Relaxed point defects in TiV2CoTc2 (Cmmm)

Each is one defect in a periodic cell, named by the atoms that it adds and removes. Nearby atoms may have rearranged, and its site needn't be the most stable one. Unless it was free, the lattice is the bulk crystal's, which may come from another functional.

One Ti vacancy (Co12Tc24Ti11V24, net moment 14.2 μB), relaxed in r2SCAN:
71
Lattice="6.3314 -6.3561 -6.0322 -6.3314 -6.3561 -6.0322 -6.3314 6.3561 -6.0322" pbc="T T T"
V -8.439 -4.218 -15.095
V -4.245 -4.239 -15.081
Tc -2.107 -8.503 -13.567
Co -4.248 -6.356 -13.608
Tc -6.338 -4.233 -13.585
Tc -2.107 -4.209 -13.567
Tc -8.447 -2.134 -13.569
Tc -4.216 -2.129 -13.56
V -0.005 -8.488 -12.065
Ti -6.329 -6.356 -12.075
Ti -2.117 -6.356 -12.071
V -8.453 -4.223 -12.055
V -4.215 -4.226 -12.07
V -0.005 -4.224 -12.065
V -10.585 -2.081 -12.069
V -6.331 -2.121 -12.061
Ti -8.435 0 -12.057
V -2.066 -2.038 -12.014
Ti -4.187 0 -12.03
Co -0.055 0 -12.042
Tc 0.009 -10.563 -10.571
Tc -2.107 -8.49 -10.555
Co -4.229 -6.356 -10.55
Tc -2.107 -4.222 -10.555
Tc -4.225 -2.154 -10.553
Tc -8.451 -2.129 -10.554
Tc 0.009 -2.149 -10.571
Co -10.594 0 -10.564
Co 0 -6.356 -10.544
Tc -6.339 -4.231 -10.548
Co -6.319 0 -10.543
Ti -0.115 0 -9.159
V -6.329 -2.097 -9.053
V -2.107 -2.138 -9.063
Ti -8.459 0 -9.055
Ti -4.13 0 -9.084
V -6.329 2.097 -9.053
V 0.004 -8.454 -9.022
Ti -2.122 -6.356 -9.04
Ti 2.122 -6.356 -9.032
V 0.004 -4.258 -9.022
V -8.433 -4.225 -9.036
V -4.24 -4.24 -9.038
V 2.087 -2.117 -9.049
Co 4.233 -6.356 -7.551
Tc -0.007 -2.124 -7.552
Co -6.319 0 -7.568
Co -4.23 -6.356 -7.53
Co 0.009 -6.356 -7.523
Tc -6.333 -4.237 -7.518
Tc -2.116 -4.222 -7.537
Tc 2.116 -4.228 -7.528
Tc -4.227 -2.136 -7.54
Co -2.112 0 -7.497
Tc -4.227 2.136 -7.54
Tc -6.333 4.237 -7.518
V -4.253 -4.275 -6.037
V 4.266 -4.318 -5.982
V 0.001 -4.235 -6.029
V -2.121 -2.133 -6.023
V 2.116 -2.13 -6.038
Ti -4.227 0 -6.035
Tc -2.119 -4.227 -4.522
Tc 2.107 -4.202 -4.521
Tc -4.225 -2.134 -4.519
Tc -0.008 -2.125 -4.516
Co -2.11 0 -4.52
Tc -4.225 2.134 -4.519
V -2.102 -2.131 -3.004
V 2.091 -2.116 -3.006
Ti -0.002 0 -2.973

One V vacancy (Co12Tc24Ti12V23, net moment 10 μB), relaxed in r2SCAN:
71
Lattice="6.3314 -6.3561 -6.0322 -6.3314 -6.3561 -6.0322 -6.3314 6.3561 -6.0322" pbc="T T T"
V -4.2 -8.482 -15.067
Ti -6.331 -6.352 -15.082
V -8.438 -4.233 -15.087
V -4.225 -4.233 -15.087
Tc -2.107 -8.495 -13.579
Co -4.211 -6.349 -13.558
Tc -6.331 -4.228 -13.568
Tc -2.114 -4.229 -13.57
Tc -8.438 -2.137 -13.569
Tc -4.224 -2.137 -13.569
V -2.076 -10.546 -12.064
V -4.201 -8.476 -12.064
Ti -2.04 -6.398 -12.064
V -4.205 -4.246 -12.064
V -6.331 -2.13 -12.064
V -2.102 -2.125 -12.064
Co -4.211 -6.349 -10.57
Tc -6.331 -4.228 -10.561
Tc -2.114 -4.229 -10.559
Tc -8.438 -2.137 -10.56
Tc -4.224 -2.137 -10.56
Tc 0 -2.127 -10.558
Co -10.545 -0.006 -10.553
Co -6.331 0.001 -10.567
Co -2.117 -0.006 -10.553
Tc 0 -10.573 -10.548
Tc -2.107 -8.495 -10.549
Co 0 -6.294 -10.49
V -4.2 -8.482 -9.061
V 0 -8.497 -9.099
Ti -2.105 -6.369 -9.056
Ti 2.105 -6.369 -9.056
V 0 -4.234 -9.055
Ti -6.331 -6.352 -9.047
V -8.438 -4.233 -9.041
V -4.225 -4.233 -9.041
V -6.331 -2.141 -8.998
V -2.131 -2.126 -9.035
Ti -8.437 -0.013 -9.04
Ti -4.226 -0.013 -9.04
V -6.331 2.122 -9.041
Co -6.331 0.062 -7.606
Co -4.214 -6.362 -7.544
Co 0 -6.355 -7.53
Co 4.214 -6.362 -7.544
Tc -6.331 -4.217 -7.549
Tc -2.112 -4.231 -7.542
Tc 2.112 -4.231 -7.542
Tc -4.225 -2.139 -7.547
Tc 0 -2.134 -7.536
Co -2.121 0.007 -7.526
Tc -4.218 2.127 -7.538
Tc -6.331 4.229 -7.538
Ti -2.119 -6.353 -6.032
Ti 2.119 -6.353 -6.032
Ti -6.331 -6.339 -6.032
V -4.255 -4.19 -6.032
V 0 -4.231 -6.032
V -2.13 -2.12 -6.032
Ti -4.291 -0.041 -6.032
Ti 0 -0.005 -6.032
V -6.331 2.126 -6.032
V -2.127 2.11 -6.032
V -4.23 4.231 -6.032
Tc -2.112 -4.231 -4.522
Tc 2.112 -4.231 -4.522
Tc -4.225 -2.139 -4.517
Tc 0 -2.134 -4.528
Co -2.121 0.007 -4.538
Tc -4.218 2.127 -4.527
V -2.131 -2.126 -3.029

One Tc vacancy (Co12Tc23Ti12V24, net moment 12.7 μB), relaxed in r2SCAN:
71
Lattice="6.3314 -6.3561 -6.0322 -6.3314 -6.3561 -6.0322 -6.3314 6.3561 -6.0322" pbc="T T T"
Ti -6.331 -6.292 -15.126
V -8.414 -4.237 -15.106
V -4.249 -4.237 -15.106
Tc -2.108 -8.497 -13.569
Co -4.223 -6.361 -13.573
Tc -6.331 -4.229 -13.586
Tc -2.117 -4.228 -13.575
Tc -8.439 -2.141 -13.576
Tc -4.224 -2.141 -13.576
Ti -2.105 -6.368 -12.067
V -4.214 -4.238 -12.063
V -6.331 -2.122 -12.067
V -2.108 -2.122 -12.067
Ti 0 -12.648 -12.018
V -2.082 -10.593 -12.039
V 0 -8.535 -12.038
Tc -2.08 -8.521 -10.556
Co -4.217 -6.364 -10.556
Co 0 -6.36 -10.556
Tc -6.331 -4.232 -10.556
Tc -2.103 -4.228 -10.556
Tc -8.445 -2.137 -10.556
Tc -4.218 -2.137 -10.556
Tc 0 -2.113 -10.556
Co -10.533 -0.009 -10.556
Co -6.331 -0.003 -10.556
Co -2.13 -0.009 -10.556
V 0 -8.535 -9.075
V -4.214 -4.238 -9.05
Ti -2.105 -6.368 -9.046
Ti 2.105 -6.368 -9.046
V 0 -4.232 -9.049
V -6.331 -2.122 -9.045
V -2.108 -2.122 -9.046
V 2.108 -2.122 -9.046
Ti -8.436 -0.004 -9.045
Ti -4.226 -0.004 -9.045
V -6.331 2.121 -9.049
Tc 0 -2.118 -7.551
Co -4.223 -6.361 -7.54
Co 0 -6.363 -7.545
Co 4.223 -6.361 -7.54
Tc -6.331 -4.229 -7.526
Tc -2.117 -4.228 -7.538
Tc 2.117 -4.228 -7.538
Tc -4.224 -2.141 -7.537
Co -6.331 -0.007 -7.536
Co -2.109 -0.004 -7.541
Tc -4.214 2.128 -7.543
Tc -6.331 4.238 -7.529
Ti -2.105 -6.36 -6.036
Ti 2.105 -6.36 -6.036
V -4.249 -4.237 -6.007
V 0 -4.236 -6.031
V -2.11 -2.129 -6.035
V 2.11 -2.129 -6.035
Ti -4.226 -0.012 -6.035
Ti 0 -0.005 -6.039
V -6.331 2.124 -6.031
V -2.118 2.118 -6.03
V -4.223 4.235 -6.035
Tc -2.116 -4.23 -4.524
Tc 2.116 -4.23 -4.524
Tc -4.251 -2.165 -4.524
Tc 0 -2.134 -4.524
Co -2.115 -0.008 -4.524
Tc -4.228 2.128 -4.524
V -2.11 -2.129 -3.013
V 2.11 -2.129 -3.013
Ti 0 -0.005 -3.01
V -2.118 2.118 -3.018

One Co vacancy (Co11Tc24Ti12V24, net moment 11.3 μB), relaxed in r2SCAN:
71
Lattice="6.3314 -6.3561 -6.0322 -6.3314 -6.3561 -6.0322 -6.3314 6.3561 -6.0322" pbc="T T T"
V -4.221 -8.471 -15.112
Ti -6.255 -6.356 -15.116
V -8.437 -4.24 -15.078
V -4.221 -4.242 -15.112
Tc -2.113 -8.485 -13.578
Tc -6.329 -4.227 -13.578
Tc -2.113 -4.227 -13.578
Tc -8.444 -2.129 -13.567
Tc -4.221 -2.135 -13.573
Co -4.221 -6.356 -13.534
V -2.105 -10.596 -12.067
Ti -2.109 -6.356 -12.072
V -4.221 -4.229 -12.063
V -6.337 -2.116 -12.067
V -2.105 -2.116 -12.067
Ti -4.221 0 -12.06
V -10.552 -2.114 -12.033
Ti -12.587 0 -12.029
Ti -8.518 0 -12.029
Tc -0.007 -10.554 -10.556
Tc -2.116 -8.483 -10.556
Co -4.221 -6.356 -10.556
Co -0.004 -6.356 -10.556
Tc -6.325 -4.229 -10.556
Tc -2.116 -4.229 -10.556
Tc -8.435 -2.158 -10.556
Tc -0.007 -2.158 -10.556
Tc -4.221 -2.129 -10.556
Co -6.351 0 -10.556
Co -2.091 0 -10.556
Ti -8.518 0 -9.083
Ti -4.221 0 -9.052
V -0.004 -8.471 -9.041
Ti -2.109 -6.356 -9.041
Ti 2.11 -6.356 -9.042
V -4.221 -4.229 -9.05
V -0.004 -4.242 -9.041
V -6.337 -2.116 -9.046
V -2.105 -2.116 -9.046
V -6.337 2.116 -9.046
Co -4.221 -6.356 -7.578
Co -6.347 0 -7.564
Co -2.095 0 -7.564
Co -0.015 -6.356 -7.516
Co 4.236 -6.356 -7.516
Tc -6.329 -4.227 -7.535
Tc -2.113 -4.227 -7.535
Tc 2.11 -4.221 -7.541
Tc -4.221 -2.135 -7.539
Tc 0.003 -2.129 -7.546
Tc -4.221 2.135 -7.539
Tc -6.329 4.227 -7.535
V -4.221 -4.242 -6.001
V -0.005 -4.24 -6.035
V -6.335 -2.114 -6.04
V -2.107 -2.114 -6.04
V 2.11 -2.128 -6.031
Ti -4.221 0 -6.038
Ti -0.001 0 -6.04
V -6.335 2.114 -6.04
V -2.107 2.114 -6.04
Tc -2.104 -4.198 -4.524
Tc 2.11 -4.227 -4.524
Tc -4.221 -2.124 -4.524
Tc 0.006 -2.127 -4.524
Co -2.107 0 -4.524
Tc -4.221 2.124 -4.524
V -2.107 -2.114 -3.009
V 2.11 -2.128 -3.018
Ti -0.001 0 -3.009
V -2.107 2.114 -3.009
